Relaxed structures: Pbcn Mo2C(010) on Pm-3n V3Si(110)

4 cells of Mo2C(010) on 3 of V3Si(110), with [100] along [001]; the film is strained by −1.0% and −4.8% in the plane and +3.1% along its normal. The learned potential PET-MAD placed the film on the substrate, for up to three pairs of terminations. DFT then relaxed up to 6 Å on each side of the interface, with the rest of the substrate held and the rest of the film rigid, and the same atoms of each slab alone.

The strained slab of Pbcn Mo2C(010) alone (32 C and 64 Mo atoms), relaxed in r2SCAN+rVV10:
96
Lattice="4.6735 0 0 0 19.8278 0 0 0 25.6" pbc="T T F"
C 2.18 18.172 7.163
C 3.155 4.068 7.416
C 3.151 9.164 7.415
C 3.083 14.295 7.443
Mo 4.157 2.386 7.639
Mo 2.218 5.802 7.624
Mo 4.124 7.479 7.629
Mo 2.136 10.831 7.633
Mo 4.016 12.536 7.623
Mo 2.191 0.39 7.7
Mo 2.137 16.065 7.666
Mo 4.336 17.837 7.654
C 0.928 1.612 8.924
C 0.831 6.643 8.966
C 0.744 11.668 8.952
C 0.689 16.658 9.018
Mo 2.052 3.292 9.114
Mo 4.295 4.974 9.098
Mo 2.021 8.313 9.138
Mo 4.25 9.991 9.144
Mo 1.962 13.33 9.074
Mo 4.225 15 9.109
Mo 4.272 0.053 9.209
Mo 2.036 18.232 9.339
Mo 4.297 2.515 10.527
Mo 2.023 5.818 10.55
Mo 1.987 10.827 10.549
Mo 1.992 0.898 10.643
C 0.82 4.167 10.608
Mo 4.28 7.489 10.555
C 0.805 9.154 10.623
Mo 4.251 12.482 10.553
C 0.785 14.129 10.608
Mo 2.003 15.776 10.561
Mo 4.285 17.406 10.675
C 0.782 19.082 10.734
C 3.161 1.73 12.17
Mo 1.962 3.368 12.173
Mo 4.34 5.013 12.169
C 3.146 6.665 12.157
Mo 1.95 8.317 12.172
Mo 4.324 9.987 12.17
C 3.129 11.637 12.157
Mo 1.94 13.288 12.167
Mo 4.325 14.93 12.175
C 3.124 16.578 12.184
Mo 4.343 0.088 12.255
Mo 1.924 18.223 12.263
Mo 1.946 0.896 13.708
Mo 4.333 2.537 13.707
C 3.139 4.195 13.719
Mo 1.946 5.854 13.708
Mo 4.333 7.494 13.707
C 3.139 9.152 13.719
Mo 1.946 10.81 13.708
Mo 4.333 12.451 13.707
C 3.139 14.109 13.719
Mo 1.946 15.767 13.708
Mo 4.333 17.408 13.707
C 3.139 19.066 13.719
Mo 4.29 0.064 15.289
C 0.801 1.717 15.271
Mo 1.988 3.369 15.288
Mo 4.29 5.021 15.289
C 0.801 6.674 15.271
Mo 1.988 8.326 15.288
Mo 4.29 9.978 15.289
C 0.801 11.631 15.271
Mo 1.988 13.283 15.288
Mo 4.29 14.935 15.289
C 0.801 16.588 15.271
Mo 1.988 18.24 15.288
Mo 2.013 0.898 16.79
Mo 4.271 2.53 16.797
C 0.803 4.194 16.836
Mo 2.013 5.855 16.79
Mo 4.271 7.487 16.797
C 0.803 9.152 16.836
Mo 2.013 10.812 16.79
Mo 4.271 12.444 16.797
C 0.803 14.108 16.836
Mo 2.013 15.769 16.79
Mo 4.271 17.401 16.797
C 0.803 19.065 16.836
Mo 4.147 0.055 18.217
Mo 2.126 3.374 18.218
Mo 4.147 5.012 18.217
Mo 2.126 8.331 18.218
Mo 4.147 9.969 18.217
Mo 2.126 13.287 18.218
Mo 4.147 14.926 18.217
Mo 2.126 18.244 18.218
C 3.135 1.714 18.462
C 3.135 6.671 18.462
C 3.135 11.628 18.462
C 3.135 16.585 18.462

The interface (32 C, 64 Mo, 24 Si and 72 V atoms), relaxed in r2SCAN+rVV10:
192
Lattice="4.6735 0 0 0 19.8278 0 0 0 38.4" pbc="T T F"
Si 2.34 3.369 7.009
Si 0.002 6.536 7.005
Si 2.34 9.979 7.009
Si 0.002 13.146 7.005
Si 2.34 16.588 7.009
Si 0.002 19.755 7.005
V 0.002 4.045 7.555
V 2.338 5.863 7.559
V 0.002 10.654 7.555
V 2.338 12.472 7.559
V 0.002 17.264 7.555
V 2.338 19.081 7.559
V 1.168 1.649 8.464
V 3.507 1.648 8.464
V 1.168 8.259 8.464
V 3.507 8.257 8.464
V 1.168 14.868 8.464
V 3.507 14.867 8.464
V 2.336 4.215 9.306
V 4.673 5.692 9.304
V 2.336 10.825 9.306
V 4.673 12.301 9.304
V 2.336 17.434 9.306
V 4.673 18.91 9.304
Si 2.335 0.012 10.081
Si 4.672 3.287 10.081
Si 2.335 6.622 10.081
Si 4.672 9.896 10.081
Si 2.335 13.231 10.081
Si 4.672 16.506 10.081
V 4.673 0.827 10.901
V 2.337 2.474 10.902
V 4.673 7.436 10.901
V 2.337 9.084 10.902
V 4.673 14.046 10.901
V 2.337 15.693 10.902
V 1.169 4.955 11.733
V 3.507 4.957 11.733
V 1.169 11.565 11.733
V 3.507 11.566 11.733
V 1.169 18.174 11.733
V 3.507 18.175 11.733
V 2.337 0.826 12.548
V 0 2.479 12.548
V 2.337 7.435 12.548
V 0 9.088 12.548
V 2.337 14.045 12.548
V 0 15.697 12.548
Si 0 0 13.374
Si 2.337 3.305 13.374
Si 0 6.609 13.374
Si 2.337 9.914 13.374
Si 0 13.219 13.374
Si 2.337 16.523 13.374
V 0.012 17.341 14.107
V 2.354 19.01 14.104
V 0.011 4.158 14.195
V 2.331 5.773 14.197
V 4.644 10.753 14.241
V 2.335 12.37 14.225
V 1.222 1.644 14.96
V 3.547 1.674 14.96
V 1.189 14.867 14.975
V 3.535 14.889 14.975
V 3.418 8.225 15.092
V 1.082 8.316 15.086
V 2.393 4.062 15.84
V 2.405 17.349 15.779
V 0.081 19.027 15.784
V 4.667 12.454 15.884
V 4.649 5.833 16.008
V 2.215 10.75 16.029
Si 2.431 0.019 16.5
Si 0.084 16.527 16.519
Si 0.038 3.21 16.587
Si 2.292 6.432 16.641
Si 2.302 13.345 16.626
Si 4.499 10.061 16.755
V 0.114 0.748 17.445
V 2.438 2.332 17.49
V 1.813 8.785 17.516
V 2.433 15.819 17.452
V 0.049 14.23 17.567
V 4.085 7.691 17.774
V 3.616 18.193 17.999
V 1.287 18.217 18.054
V 3.619 12.073 18.244
V 1.339 4.465 18.277
V 3.62 4.907 18.285
V 1.177 11.647 18.514
V 1.212 6.737 19.047
V 2.593 0.394 19.085
V 0.151 2.224 19.126
V 3.143 9.818 19.142
V 2.486 14.34 19.125
V 0.15 16.226 19.138
C 2.545 5.062 20.016
C 1.706 10.685 20.336
Mo 2.597 17.385 20.294
Mo 0.22 19.149 20.293
C 1.353 1.101 20.411
Mo 2.59 2.857 20.405
Mo 0.58 8.993 20.35
C 1.519 15.622 20.431
Mo 3.087 7.166 20.509
Mo 0.275 13.93 20.519
Mo 0.228 4.527 20.633
Mo 2.86 12.328 20.688
Mo 2.587 0.125 21.89
C 1.726 8.215 21.901
Mo 0.323 16.564 21.929
C 1.447 18.266 21.862
Mo 0.244 1.798 21.984
C 1.408 3.431 22.03
Mo 2.861 9.859 21.961
Mo 0.468 11.458 21.964
C 1.53 13.201 22.026
Mo 2.671 14.912 21.995
Mo 0.425 6.7 22.108
Mo 2.665 5.029 22.184
C 3.793 0.874 23.506
C 3.928 10.761 23.543
C 3.858 15.758 23.53
Mo 2.647 17.417 23.49
Mo 0.325 19.063 23.494
Mo 2.619 2.542 23.576
C 3.902 5.846 23.643
Mo 2.731 7.486 23.626
Mo 0.481 9.106 23.556
Mo 2.695 12.395 23.608
Mo 0.392 14.096 23.563
Mo 0.375 4.192 23.668
Mo 0.389 16.582 25.049
Mo 2.638 0.041 25.054
Mo 0.362 1.67 25.064
C 3.844 3.325 25.104
Mo 2.671 5.001 25.14
Mo 0.421 6.675 25.122
C 3.91 8.33 25.092
Mo 2.704 9.968 25.095
Mo 0.419 11.608 25.067
C 3.88 13.267 25.084
Mo 2.67 14.926 25.067
C 3.85 18.226 25.051
C 1.532 0.876 26.659
Mo 2.725 2.537 26.652
Mo 0.342 4.169 26.651
C 1.532 5.833 26.659
Mo 2.725 7.494 26.652
Mo 0.342 9.126 26.651
C 1.532 10.79 26.659
Mo 2.725 12.451 26.652
Mo 0.342 14.083 26.651
C 1.532 15.747 26.659
Mo 2.725 17.408 26.652
Mo 0.342 19.04 26.651
Mo 2.727 0.068 28.181
Mo 0.34 1.681 28.18
C 1.533 3.353 28.172
Mo 2.727 5.024 28.181
Mo 0.34 6.638 28.18
C 1.533 8.31 28.172
Mo 2.727 9.981 28.181
Mo 0.34 11.595 28.18
C 1.533 13.267 28.172
Mo 2.727 14.938 28.181
Mo 0.34 16.552 28.18
C 1.533 18.224 28.172
C 3.869 0.872 29.805
Mo 2.635 2.524 29.776
Mo 0.427 4.179 29.772
C 3.869 5.829 29.805
Mo 2.635 7.481 29.776
Mo 0.427 9.136 29.772
C 3.869 10.786 29.805
Mo 2.635 12.437 29.776
Mo 0.427 14.093 29.772
C 3.869 15.743 29.805
Mo 2.635 17.394 29.776
Mo 0.427 19.05 29.772
Mo 0.447 1.851 31.06
Mo 2.614 4.849 31.056
Mo 0.447 6.808 31.06
Mo 2.614 9.806 31.056
Mo 0.447 11.765 31.06
Mo 2.614 14.763 31.056
Mo 0.447 16.722 31.06
Mo 2.614 19.72 31.056
C 3.874 3.353 31.437
C 3.874 8.31 31.437
C 3.874 13.267 31.437
C 3.874 18.224 31.437

The strained slab of Pbcn Mo2C(010) alone (32 C and 64 Mo atoms), relaxed in r2SCAN+rVV10:
96
Lattice="4.6735 0 0 0 19.8278 0 0 0 25.6" pbc="T T F"
C 2.972 4.791 7.139
C 1.546 1.066 7.444
C 1.534 10.714 7.43
C 1.526 15.767 7.435
Mo 0.375 4.615 7.628
Mo 2.728 2.694 7.736
Mo 2.862 6.877 7.665
Mo 0.303 9.164 7.726
Mo 2.787 12.258 7.746
Mo 2.796 17.286 7.75
Mo 0.282 19.316 7.729
Mo 0.258 14.244 7.757
Mo 2.759 0.106 8.945
C 1.609 8.176 8.891
Mo 2.806 9.83 8.947
Mo 0.241 1.835 8.984
Mo 0.287 11.591 8.966
C 1.526 13.25 8.991
Mo 2.768 14.905 8.999
Mo 0.281 16.637 8.987
C 1.52 18.29 8.97
C 1.425 3.441 9.055
Mo 0.291 6.638 9.11
Mo 2.685 5.036 9.286
C 3.852 0.909 10.576
Mo 0.425 9.126 10.608
C 3.852 10.771 10.564
Mo 2.648 12.439 10.624
Mo 0.412 14.093 10.626
C 3.865 15.769 10.588
Mo 2.64 17.442 10.613
Mo 0.399 19.077 10.623
Mo 2.624 2.55 10.666
Mo 0.381 4.203 10.695
C 3.882 5.872 10.738
Mo 2.65 7.509 10.659
Mo 2.665 0.08 12.143
Mo 0.374 1.701 12.144
C 3.867 8.347 12.124
Mo 0.379 11.608 12.139
C 3.861 13.275 12.117
Mo 2.671 14.943 12.144
C 3.86 18.247 12.119
C 3.853 3.352 12.151
Mo 2.657 5.01 12.214
Mo 0.385 6.702 12.201
Mo 2.684 10.001 12.16
Mo 0.375 16.582 12.15
C 1.522 0.894 13.72
Mo 2.716 2.555 13.713
Mo 0.332 4.187 13.711
C 1.522 5.851 13.72
Mo 2.716 7.512 13.713
Mo 0.332 9.144 13.711
C 1.522 10.808 13.72
Mo 2.716 12.469 13.713
Mo 0.332 14.101 13.711
C 1.522 15.765 13.72
Mo 2.716 17.426 13.713
Mo 0.332 19.058 13.711
Mo 2.717 0.085 15.241
Mo 0.33 1.699 15.241
C 1.523 3.37 15.232
Mo 2.717 5.042 15.241
Mo 0.33 6.656 15.241
C 1.523 8.327 15.232
Mo 2.717 9.999 15.241
Mo 0.33 11.613 15.241
C 1.523 13.284 15.232
Mo 2.717 14.956 15.241
Mo 0.33 16.57 15.241
C 1.523 18.241 15.232
Mo 2.625 2.541 16.836
Mo 0.418 4.197 16.832
Mo 2.625 7.498 16.836
Mo 0.418 9.154 16.832
Mo 2.625 12.455 16.836
Mo 0.418 14.111 16.832
Mo 2.625 17.412 16.836
Mo 0.418 19.068 16.832
C 3.859 0.89 16.866
C 3.859 5.847 16.866
C 3.859 10.804 16.866
C 3.859 15.761 16.866
Mo 0.437 1.868 18.121
Mo 2.604 4.866 18.117
Mo 0.437 6.825 18.121
Mo 2.604 9.823 18.117
Mo 0.437 11.782 18.121
Mo 2.604 14.78 18.117
Mo 0.437 16.739 18.121
Mo 2.604 19.737 18.117
C 3.864 3.371 18.497
C 3.864 8.328 18.497
C 3.864 13.285 18.497
C 3.864 18.242 18.497

The interface (32 C, 64 Mo, 24 Si and 72 V atoms), relaxed in r2SCAN+rVV10:
192
Lattice="4.6735 0 0 0 19.8278 0 0 0 38.4" pbc="T T F"
Si 0.002 6.562 6.819
Si 0.002 13.172 6.819
Si 0.002 19.781 6.819
V 0.003 4.077 7.529
V 2.338 5.958 7.514
V 0.003 10.686 7.529
V 2.338 12.567 7.514
V 0.003 17.295 7.529
V 2.338 19.176 7.514
V 1.148 1.619 8.395
V 3.522 1.623 8.388
V 1.148 8.228 8.395
V 3.522 8.232 8.388
V 1.148 14.837 8.395
V 3.522 14.841 8.388
V 2.335 4.191 9.014
V 2.335 10.801 9.014
V 2.335 17.41 9.014
V 0 5.684 9.138
V 0 12.294 9.138
V 0 18.903 9.138
Si 4.671 3.301 9.974
Si 2.336 6.604 9.984
Si 4.671 9.911 9.974
Si 2.336 13.213 9.984
Si 4.671 16.52 9.974
Si 2.336 19.822 9.984
V 2.336 2.51 10.74
V 2.336 9.119 10.74
V 2.336 15.728 10.74
V 4.673 0.833 10.77
V 4.673 7.442 10.77
V 4.673 14.052 10.77
V 1.167 4.956 11.604
V 3.51 4.958 11.606
V 1.167 11.566 11.604
V 3.51 11.567 11.606
V 1.167 18.175 11.604
V 3.51 18.176 11.606
V 2.337 0.826 12.412
V 0 2.479 12.412
V 2.337 7.435 12.412
V 0 9.088 12.412
V 2.337 14.045 12.412
V 0 15.697 12.412
Si 0 0 13.238
Si 2.337 3.305 13.238
Si 0 6.609 13.238
Si 2.337 9.914 13.238
Si 0 13.219 13.238
Si 2.337 16.523 13.238
V 0 4.131 14.064
V 2.337 5.783 14.064
V 0 10.74 14.064
V 2.337 12.392 14.064
V 0 17.349 14.064
V 2.337 19.002 14.064
V 1.191 1.632 14.886
V 3.513 1.649 14.899
V 1.169 8.287 14.866
V 3.502 8.299 14.873
V 1.149 14.872 14.877
V 3.504 14.862 14.867
V 4.654 12.454 15.739
V 2.332 17.401 15.719
V 0.025 19.031 15.711
V 2.341 4.059 15.787
V 4.636 5.702 15.777
V 2.331 10.749 15.753
Si 2.308 6.61 16.396
Si 4.666 16.562 16.433
Si 2.359 0.003 16.497
Si 0.039 3.154 16.531
Si 0 10.018 16.474
Si 2.32 13.233 16.51
V 0.038 7.492 17.189
V 2.305 15.702 17.272
V 2.294 2.302 17.44
V 4.658 14.16 17.398
V 0.057 0.754 17.479
V 2.278 8.924 17.451
V 3.598 18.338 18.09
V 1.103 4.887 18.177
V 1.246 18.172 18.174
V 3.499 11.686 18.253
Si 3.434 4.161 18.351
V 1.068 11.797 18.366
V 3.02 6.413 18.813
V 4.523 9.172 18.782
V 4.243 16.21 18.87
V 2.462 14.017 18.955
V 2.391 0.583 19.172
V 0.147 2.325 19.188
Si 2.297 10.119 19.638
V 0.588 7.12 19.668
Si 1.78 16.177 19.686
C 4.555 12.224 20.192
Mo 0.183 19.541 20.375
C 3.639 1.402 20.547
Mo 2.409 3.086 20.488
Mo 0.186 14.244 20.547
Mo 0.013 4.682 20.636
C 3.518 15.974 20.641
C 3.675 6.439 20.74
Mo 2.456 12.41 20.817
Mo 2.706 18.057 20.769
Mo 2.505 8.086 20.891
Mo 0.02 10.238 20.851
C 1.282 3.866 22.12
Mo 0.17 16.992 22.064
C 1.252 18.746 22.098
Mo 2.491 0.608 22.179
Mo 0.08 2.186 22.167
Mo 2.464 5.53 22.23
C 1.361 13.684 22.227
C 1.154 8.894 22.302
Mo 2.499 15.336 22.264
Mo 0.075 7.196 22.37
Mo 2.454 10.433 22.471
Mo 0.007 12.191 22.52
C 1.261 1.373 23.719
Mo 2.466 3.035 23.701
Mo 0.073 4.647 23.722
C 1.288 16.262 23.725
Mo 2.485 17.91 23.693
Mo 0.098 19.521 23.684
C 1.282 6.298 23.797
Mo 2.455 7.975 23.816
Mo 0.073 14.625 23.759
Mo 0.06 9.64 23.882
C 1.256 11.305 23.9
Mo 2.458 12.964 23.865
Mo 2.423 0.546 25.312
Mo 0.13 2.189 25.327
C 3.612 3.834 25.315
Mo 2.421 5.485 25.338
Mo 2.421 15.451 25.337
Mo 0.124 17.077 25.315
C 3.614 18.728 25.303
Mo 0.13 7.14 25.377
C 3.595 8.787 25.384
Mo 2.396 10.444 25.42
Mo 0.14 12.144 25.434
C 3.62 13.802 25.364
C 3.607 1.376 26.883
Mo 2.414 3.034 26.872
Mo 0.128 4.675 26.872
C 3.607 6.333 26.883
Mo 2.414 7.991 26.872
Mo 0.128 9.632 26.872
C 3.607 11.29 26.883
Mo 2.414 12.948 26.872
Mo 0.128 14.589 26.872
C 3.607 16.247 26.883
Mo 2.414 17.905 26.872
Mo 0.128 19.546 26.872
C 1.269 3.855 28.436
C 1.269 8.812 28.436
C 1.269 13.769 28.436
C 1.269 18.726 28.436
Mo 2.456 0.55 28.452
Mo 0.084 2.202 28.453
Mo 2.456 5.507 28.452
Mo 0.084 7.159 28.453
Mo 2.456 10.464 28.452
Mo 0.084 12.116 28.453
Mo 2.456 15.421 28.452
Mo 0.084 17.073 28.453
C 1.271 1.375 30.001
Mo 2.481 3.036 29.954
Mo 0.065 4.668 29.961
C 1.271 6.332 30.001
Mo 2.481 7.993 29.954
Mo 0.065 9.625 29.961
C 1.271 11.289 30.001
Mo 2.481 12.95 29.954
Mo 0.065 14.582 29.961
C 1.271 16.246 30.001
Mo 2.481 17.907 29.954
Mo 0.065 19.539 29.961
Mo 2.595 0.554 31.382
Mo 4.615 2.193 31.381
Mo 2.595 5.511 31.382
Mo 4.615 7.15 31.381
Mo 2.595 10.468 31.382
Mo 4.615 12.107 31.381
Mo 2.595 15.425 31.382
Mo 4.615 17.064 31.381
C 3.603 3.852 31.626
C 3.603 8.809 31.626
C 3.603 13.766 31.626
C 3.603 18.723 31.626
